Relaxed structures: Fm-3m RbH(110) on R-3m Bi2Te2Se(0001)

6 cells of RbH(110) on 10 of Bi2Te2Se(0001), with [1-1-2] along [10-10]; the film is strained by +4.3% and +2.2% in the plane and −1.7% along its normal. The learned potential PET-MAD placed the film on the substrate, for up to three pairs of terminations. DFT then relaxed up to 6 Å on each side of the interface, with the rest of the substrate held and the rest of the film rigid, and the same atoms of each slab alone.

The interface (60 Bi, 54 H, 54 Rb, 30 Se and 60 Te atoms), relaxed in r2SCAN+rVV10:
258
Lattice="0 7.4588 0 -21.5316 0 0 0 0 60.48" pbc="T T F"
Te -21.523 0.005 6.608
Te -17.217 0.005 6.608
Te -12.91 0.005 6.608
Te -8.604 0.005 6.608
Te -4.298 0.005 6.608
Te -19.37 3.734 6.608
Te -15.064 3.734 6.608
Te -10.757 3.734 6.608
Te -6.451 3.734 6.608
Te -2.145 3.734 6.608
Bi -19.372 1.248 8.363
Bi -15.066 1.248 8.363
Bi -10.759 1.248 8.363
Bi -6.453 1.248 8.363
Bi -2.147 1.248 8.363
Bi -21.525 4.977 8.363
Bi -17.219 4.977 8.363
Bi -12.913 4.977 8.363
Bi -8.606 4.977 8.363
Bi -4.3 4.977 8.363
Se -21.527 2.49 10.214
Se -17.221 2.49 10.214
Se -12.914 2.49 10.214
Se -8.608 2.49 10.214
Se -4.302 2.49 10.214
Se -19.374 6.219 10.214
Se -15.068 6.219 10.214
Se -10.761 6.219 10.214
Se -6.455 6.219 10.214
Se -2.148 6.219 10.214
Bi -17.225 0 12.05
Bi -12.919 0 12.05
Bi -8.613 0 12.05
Bi -4.306 0 12.05
Bi 0 0 12.05
Bi -19.378 3.729 12.05
Bi -15.072 3.729 12.05
Bi -10.766 3.729 12.05
Bi -6.46 3.729 12.05
Bi -2.153 3.729 12.05
Te -19.378 1.243 13.809
Te -15.072 1.243 13.809
Te -10.766 1.243 13.809
Te -6.46 1.243 13.809
Te -2.153 1.243 13.809
Te -17.225 4.973 13.809
Te -12.919 4.973 13.809
Te -8.613 4.973 13.809
Te -4.306 4.973 13.809
Te 0 4.973 13.809
Te -17.225 2.486 16.913
Te -12.919 2.486 16.913
Te -8.613 2.486 16.913
Te -4.306 2.486 16.913
Te 0 2.486 16.913
Te -19.378 6.216 16.913
Te -15.072 6.216 16.913
Te -10.766 6.216 16.913
Te -6.46 6.216 16.913
Te -2.153 6.216 16.913
Bi -17.225 0 18.672
Bi -12.919 0 18.672
Bi -8.613 0 18.672
Bi -4.306 0 18.672
Bi 0 0 18.672
Bi -19.378 3.729 18.672
Bi -15.072 3.729 18.672
Bi -10.766 3.729 18.672
Bi -6.46 3.729 18.672
Bi -2.153 3.729 18.672
Se -19.378 1.243 20.519
Se -15.072 1.243 20.519
Se -10.766 1.243 20.519
Se -6.46 1.243 20.519
Se -2.153 1.243 20.519
Se -17.225 4.973 20.519
Se -12.919 4.973 20.519
Se -8.613 4.973 20.519
Se -4.306 4.973 20.519
Se 0 4.973 20.519
Bi -17.225 2.486 22.365
Bi -12.919 2.486 22.365
Bi -8.613 2.486 22.365
Bi -4.306 2.486 22.365
Bi 0 2.486 22.365
Bi -19.378 6.216 22.365
Bi -15.072 6.216 22.365
Bi -10.766 6.216 22.365
Bi -6.46 6.216 22.365
Bi -2.153 6.216 22.365
Te -17.225 0 24.124
Te -12.919 0 24.124
Te -8.613 0 24.124
Te -4.306 0 24.124
Te 0 0 24.124
Te -19.378 3.729 24.124
Te -15.072 3.729 24.124
Te -10.766 3.729 24.124
Te -6.46 3.729 24.124
Te -2.153 3.729 24.124
Te -19.378 1.243 27.228
Te -15.072 1.243 27.228
Te -10.766 1.243 27.228
Te -6.46 1.243 27.228
Te -2.153 1.243 27.228
Te -17.225 4.973 27.228
Te -12.919 4.973 27.228
Te -8.613 4.973 27.228
Te -4.306 4.973 27.228
Te 0 4.973 27.228
Bi -17.225 2.486 28.987
Bi -12.919 2.486 28.987
Bi -8.613 2.486 28.987
Bi -4.306 2.486 28.987
Bi 0 2.486 28.987
Bi -19.378 6.216 28.987
Bi -15.072 6.216 28.987
Bi -10.766 6.216 28.987
Bi -6.46 6.216 28.987
Bi -2.153 6.216 28.987
Se -8.601 0.016 30.837
Se -4.3 0.007 30.847
Se -19.384 3.714 30.85
Se -15.06 3.71 30.844
Se -10.782 3.712 30.827
Se -6.454 3.748 30.83
Se -12.925 7.442 30.822
Se -2.155 3.714 30.873
Se -17.224 7.438 30.855
Se -21.528 7.452 30.874
Bi -8.657 4.994 32.636
Bi -19.347 1.209 32.681
Bi -10.741 1.232 32.685
Bi -15.102 1.255 32.686
Bi -6.445 1.281 32.659
Bi -17.2 4.915 32.692
Bi -12.892 4.992 32.678
Bi -4.279 4.955 32.733
Bi -0.044 4.97 32.706
Bi -2.191 1.219 32.756
Te -21.509 2.458 34.433
Te -12.911 2.468 34.417
Te -8.602 2.53 34.403
Te -19.363 6.158 34.428
Te -15.054 6.206 34.436
Te -6.518 6.236 34.369
Te -17.219 2.448 34.512
Te -4.333 2.473 34.521
Te -10.749 6.215 34.483
Te -2.149 6.193 34.546
Rb -12.8 4.631 37.532
Rb -20.083 0.504 37.601
H -3.597 0.727 37.604
Rb -1.917 3.166 37.57
H -7.089 3.432 37.601
Rb -16.799 5.01 37.577
H -0.19 5.516 37.638
Rb -8.887 1.011 37.676
Rb -5.273 5.767 37.697
H -18.328 2.685 37.762
H -10.701 6.36 37.894
H -14.742 6.724 38.213
H -14.535 3.599 39.428
Rb -16.332 1.432 39.475
H -0.206 1.856 39.532
Rb -5.382 2.045 39.513
H -10.65 2.377 39.522
H -3.6 4.443 39.548
Rb -8.959 4.708 39.489
H -18.27 6.613 39.458
H -7.104 7.084 39.516
Rb -12.547 0.274 39.569
Rb -19.978 4.232 39.607
Rb -1.874 6.89 39.567
Rb -16.065 5.518 41.38
Rb -19.783 0.639 41.611
H -3.644 0.727 41.624
Rb -8.967 0.821 41.619
H -18.016 3.106 41.574
H -7.181 3.286 41.613
Rb -12.557 3.371 41.621
H -0.093 5.655 41.645
H -10.817 5.858 41.591
H -14.426 0.646 41.707
Rb -1.865 3.184 41.651
Rb -5.412 5.731 41.654
Rb -16.182 1.983 43.651
H -10.799 1.983 43.651
Rb -5.416 1.983 43.651
H -0.033 1.983 43.651
Rb -19.77 4.469 43.651
H -14.388 4.469 43.651
Rb -9.005 4.469 43.651
H -3.622 4.469 43.651
H -17.976 6.955 43.651
Rb -12.593 6.955 43.651
H -7.21 6.955 43.651
Rb -1.828 6.955 43.651
Rb -19.77 0.74 45.724
H -14.388 0.74 45.724
Rb -9.005 0.74 45.724
H -3.622 0.74 45.724
H -17.976 3.226 45.724
Rb -12.593 3.226 45.724
H -7.21 3.226 45.724
Rb -1.828 3.226 45.724
Rb -16.182 5.712 45.724
H -10.799 5.712 45.724
Rb -5.416 5.712 45.724
H -0.033 5.712 45.724
Rb -16.182 1.983 47.796
H -10.799 1.983 47.796
Rb -5.416 1.983 47.796
H -0.033 1.983 47.796
Rb -19.77 4.469 47.796
H -14.388 4.469 47.796
Rb -9.005 4.469 47.796
H -3.622 4.469 47.796
H -17.976 6.955 47.796
Rb -12.593 6.955 47.796
H -7.21 6.955 47.796
Rb -1.828 6.955 47.796
H -14.388 0.736 49.775
H -3.622 0.736 49.775
H -17.976 3.222 49.775
H -7.211 3.222 49.775
H -10.799 5.708 49.775
H -0.033 5.708 49.775
Rb -19.774 0.743 49.853
Rb -9.009 0.743 49.853
Rb -12.597 3.229 49.853
Rb -1.831 3.229 49.853
Rb -16.186 5.715 49.853
Rb -5.42 5.715 49.853
Rb -16.177 1.985 51.91
Rb -5.411 1.985 51.91
Rb -19.766 4.471 51.91
Rb -9 4.471 51.91
Rb -12.588 6.958 51.91
Rb -1.823 6.958 51.91
H -10.8 1.978 52.009
H -0.035 1.978 52.009
H -14.389 4.464 52.009
H -3.623 4.464 52.009
H -17.977 6.95 52.009
H -7.212 6.95 52.009
H -14.388 0.734 53.747
H -3.622 0.734 53.747
H -17.976 3.221 53.747
H -7.211 3.221 53.747
H -10.799 5.707 53.747
H -0.033 5.707 53.747
Rb -19.771 0.741 53.906
Rb -9.006 0.741 53.906
Rb -12.594 3.228 53.906
Rb -1.829 3.228 53.906
Rb -16.183 5.714 53.906
Rb -5.417 5.714 53.906

The strained slab of Fm-3m RbH(110) alone (54 H and 54 Rb atoms), relaxed in r2SCAN+rVV10:
108
Lattice="0 7.4588 0 -21.5316 0 0 0 0 30.24" pbc="T T F"
Rb -19.73 0.744 6.937
Rb -8.964 0.744 6.937
Rb -12.552 3.231 6.937
Rb -1.787 3.231 6.937
Rb -16.141 5.717 6.937
Rb -5.375 5.717 6.937
H -14.349 0.736 7.095
H -3.583 0.736 7.095
H -17.937 3.222 7.095
H -7.172 3.222 7.095
H -21.526 5.708 7.095
H -10.76 5.708 7.095
H -21.524 1.982 8.834
H -10.758 1.982 8.834
H -14.346 4.468 8.834
H -3.581 4.468 8.834
H -17.935 6.954 8.834
H -7.169 6.954 8.834
Rb -16.136 1.99 8.933
Rb -5.37 1.99 8.933
Rb -19.725 4.476 8.933
Rb -8.959 4.476 8.933
Rb -12.547 6.962 8.933
Rb -1.782 6.962 8.933
Rb -19.722 0.751 10.993
Rb -8.957 0.751 10.993
Rb -12.545 3.237 10.993
Rb -1.779 3.237 10.993
Rb -16.134 5.723 10.993
Rb -5.368 5.723 10.993
H -14.341 0.743 11.066
H -3.575 0.743 11.066
H -17.93 3.229 11.066
H -7.164 3.229 11.066
H -21.518 5.715 11.066
H -10.752 5.715 11.066
H -21.514 1.992 13.049
Rb -16.131 1.992 13.049
H -10.748 1.992 13.049
Rb -5.366 1.992 13.049
Rb -19.72 4.478 13.049
H -14.337 4.478 13.049
Rb -8.954 4.478 13.049
H -3.571 4.478 13.049
H -17.926 6.965 13.049
Rb -12.543 6.965 13.049
H -7.16 6.965 13.049
Rb -1.777 6.965 13.049
Rb -19.72 0.749 15.121
H -14.337 0.749 15.121
Rb -8.954 0.749 15.121
H -3.571 0.749 15.121
H -17.926 3.235 15.121
Rb -12.543 3.235 15.121
H -7.16 3.235 15.121
Rb -1.777 3.235 15.121
H -21.514 5.722 15.121
Rb -16.131 5.722 15.121
H -10.748 5.722 15.121
Rb -5.366 5.722 15.121
H -21.514 1.992 17.194
Rb -16.131 1.992 17.194
H -10.748 1.992 17.194
Rb -5.366 1.992 17.194
Rb -19.72 4.478 17.194
H -14.337 4.478 17.194
Rb -8.954 4.478 17.194
H -3.571 4.478 17.194
H -17.926 6.965 17.194
Rb -12.543 6.965 17.194
H -7.16 6.965 17.194
Rb -1.777 6.965 17.194
H -14.337 0.745 19.173
H -3.571 0.745 19.173
H -17.926 3.231 19.173
H -7.16 3.231 19.173
H -21.515 5.718 19.173
H -10.749 5.718 19.173
Rb -19.724 0.752 19.25
Rb -8.958 0.752 19.25
Rb -12.547 3.238 19.25
Rb -1.781 3.238 19.25
Rb -16.135 5.724 19.25
Rb -5.37 5.724 19.25
Rb -16.127 1.995 21.308
Rb -5.361 1.995 21.308
Rb -19.715 4.481 21.308
Rb -8.949 4.481 21.308
Rb -12.538 6.967 21.308
Rb -1.772 6.967 21.308
H -21.516 1.987 21.407
H -10.75 1.987 21.407
H -14.338 4.474 21.407
H -3.573 4.474 21.407
H -17.927 6.96 21.407
H -7.161 6.96 21.407
H -14.337 0.744 23.144
H -3.572 0.744 23.144
H -17.926 3.23 23.144
H -7.16 3.23 23.144
H -21.515 5.716 23.144
H -10.749 5.716 23.144
Rb -19.721 0.751 23.303
Rb -8.955 0.751 23.303
Rb -12.544 3.237 23.303
Rb -1.778 3.237 23.303
Rb -16.132 5.723 23.303
Rb -5.367 5.723 23.303
